Relaxed crystal structures

Na2W4O13 (P-1), relaxed in r2SCAN+rVV10:
{"group": "P-1", "cell": {"a": 8.308, "b": 3.855, "c": 8.271, "alpha": 90.56, "beta": 84.74, "gamma": 76.87}, "sites": [["Na", "2i", 0.4197, 0.2941, 0.8149], ["W", "2i", 0.1761, 0.9667, 0.1337], ["W", "2i", 0.1987, 0.847, 0.5256], ["O", "1a", 0, 0, 0], ["O", "2i", 0.0042, 0.9974, 0.3448], ["O", "2i", 0.3123, 0.8454, 0.313], ["O", "2i", 0.3493, 0.8371, -0.0082], ["O", "2i", 0.3524, 0.818, 0.657], ["O", "2i", 0.1592, 0.436, 0.1445], ["O", "2i", 0.1885, 0.3906, 0.5128]]}

WO3 (Cmcm), relaxed in r2SCAN+rVV10:
{"group": "Cmcm", "cell": {"a": 3.739, "b": 31.058, "c": 3.724}, "sites": [["W", "4c", 0, 0.0475, 0.25], ["W", "4c", 0, 0.1847, 0.25], ["O", "4c", 0, 0.1019, 0.25], ["O", "4c", 0, 0.2388, 0.25], ["O", "4c", 0, 0.5383, 0.25], ["O", "4c", 0, 0.6718, 0.25], ["O", "4c", 0, 0.8289, 0.25], ["O", "4c", 0, 0.9695, 0.25]]}

Na2W4O13 (I-4m2), relaxed in r2SCAN+rVV10:
{"group": "I-4m2", "cell": {"a": 3.799, "c": 35.683}, "sites": [["Na", "2b", 0, 0, 0.5], ["Na", "2c", 0, 0.5, 0.25], ["W", "4e", 0, 0, 0.0561], ["W", "4e", 0, 0, 0.1657], ["O", "2a", 0, 0, 0], ["O", "4e", 0, 0, 0.1057], ["O", "4e", 0, 0, 0.215], ["O", "4f", 0, 0.5, 0.0515], ["O", "4f", 0, 0.5, 0.9486], ["O", "4f", 0, 0.5, 0.1607], ["O", "4f", 0, 0.5, 0.84]]}

Na2W4O13 (Cm), relaxed in r2SCAN+rVV10:
{"group": "Im", "cell": {"a": 3.871, "b": 3.775, "c": 35.455, "beta": 90.73}, "sites": [["Na", "2a", 0.03, 0, 0.5], ["Na", "2a", 0.4656, 0, 0.7506], ["W", "2a", 0.0305, 0, 0.0561], ["W", "2a", 0.0178, 0, 0.9439], ["W", "2a", 0.0524, 0, 0.166], ["W", "2a", 0.0124, 0, 0.834], ["O", "2a", -0.0205, 0, 0], ["O", "2a", -0.0004, 0, 0.106], ["O", "2a", -0.0257, 0, 0.894], ["O", "2a", 0.0185, 0, 0.2154], ["O", "2a", -0.0308, 0, 0.7846], ["O", "2a", 0.4933, 0, 0.0517], ["O", "2a", 0.4813, 0, 0.9482], ["O", "2a", 0.5107, 0, 0.1609], ["O", "2a", 0.4736, 0, 0.8382], ["O", "2a", 0.481, 0, 0.5513], ["O", "2a", 0.4692, 0, 0.4487], ["O", "2a", 0.5029, 0, 0.6603], ["O", "2a", 0.4667, 0, 0.3404]]}

WO3 (P4mm), relaxed in r2SCAN+rVV10:
{"group": "P4mm", "cell": {"a": 3.762, "c": 3.907}, "sites": [["W", "1a", 0, 0, 0.08], ["O", "1a", 0, 0, 0.528], ["O", "2c", 0.5, 0, 0.0225]]}

WO3 (Ibam), relaxed in r2SCAN+rVV10:
{"group": "Ibam", "cell": {"a": 7.515, "b": 7.667, "c": 7.474}, "sites": [["W", "8j", 0.2676, 0.2832, 0], ["O", "8e", 0.25, 0.25, 0.25], ["O", "8j", 0.5048, 0.2952, 0], ["O", "8j", 0.2083, 0.5056, 0]]}

WO3 (I4/mcm), relaxed in PBEsol:
{"group": "I4/mcm", "cell": {"a": 7.698, "c": 7.502}, "sites": [["W", "8h", 0.2255, 0.7255, 0], ["O", "8e", 0.25, 0.25, 0.25], ["O", "16k", 0.0049, 0.2521, 0]]}

WO3 (P-62m), relaxed in r2SCAN+rVV10:
{"group": "P-62m", "cell": {"a": 7.435, "c": 3.749}, "sites": [["W", "3f", 0.4683, 0, 0], ["O", "3g", 0.5037, 0, 0.5], ["O", "6j", 0.424, 0.2145, 0]]}

K2W4O13 (P-1), relaxed in r2SCAN+rVV10:
{"group": "P-1", "cell": {"a": 9.447, "b": 3.866, "c": 8.387, "alpha": 90.26, "beta": 81.39, "gamma": 65.98}, "sites": [["K", "2i", 0.4745, 0.0269, 0.768], ["W", "2i", 0.167, 0.8846, 0.1194], ["W", "2i", 0.1863, 0.7593, 0.5088], ["O", "1a", 0, 0, 0], ["O", "2i", 0.0015, 0.9989, 0.3455], ["O", "2i", 0.2945, 0.7042, 0.2892], ["O", "2i", 0.3293, 0.6843, 0.9685], ["O", "2i", 0.3386, 0.6531, 0.6183], ["O", "2i", 0.1514, 0.3616, 0.1354], ["O", "2i", 0.1796, 0.3045, 0.4933]]}

Na2W4O13 (P-1), relaxed in r2SCAN+rVV10:
{"group": "P-1", "cell": {"a": 9.921, "b": 3.855, "c": 8.272, "alpha": 90.56, "beta": 85.82, "gamma": 54.64}, "sites": [["Na", "2i", 0.4197, -0.1255, 0.815], ["W", "2i", 0.1761, 0.7904, 0.1338], ["W", "2i", 0.1988, 0.6484, 0.5257], ["O", "1a", 0, 0, 0], ["O", "2i", 0.0042, 0.9933, 0.3448], ["O", "2i", 0.3123, 0.5331, 0.313], ["O", "2i", 0.3493, 0.4878, 0.9918], ["O", "2i", 0.3524, 0.4656, 0.657], ["O", "2i", 0.1592, 0.2768, 0.1445], ["O", "2i", 0.1885, 0.2021, 0.5128]]}
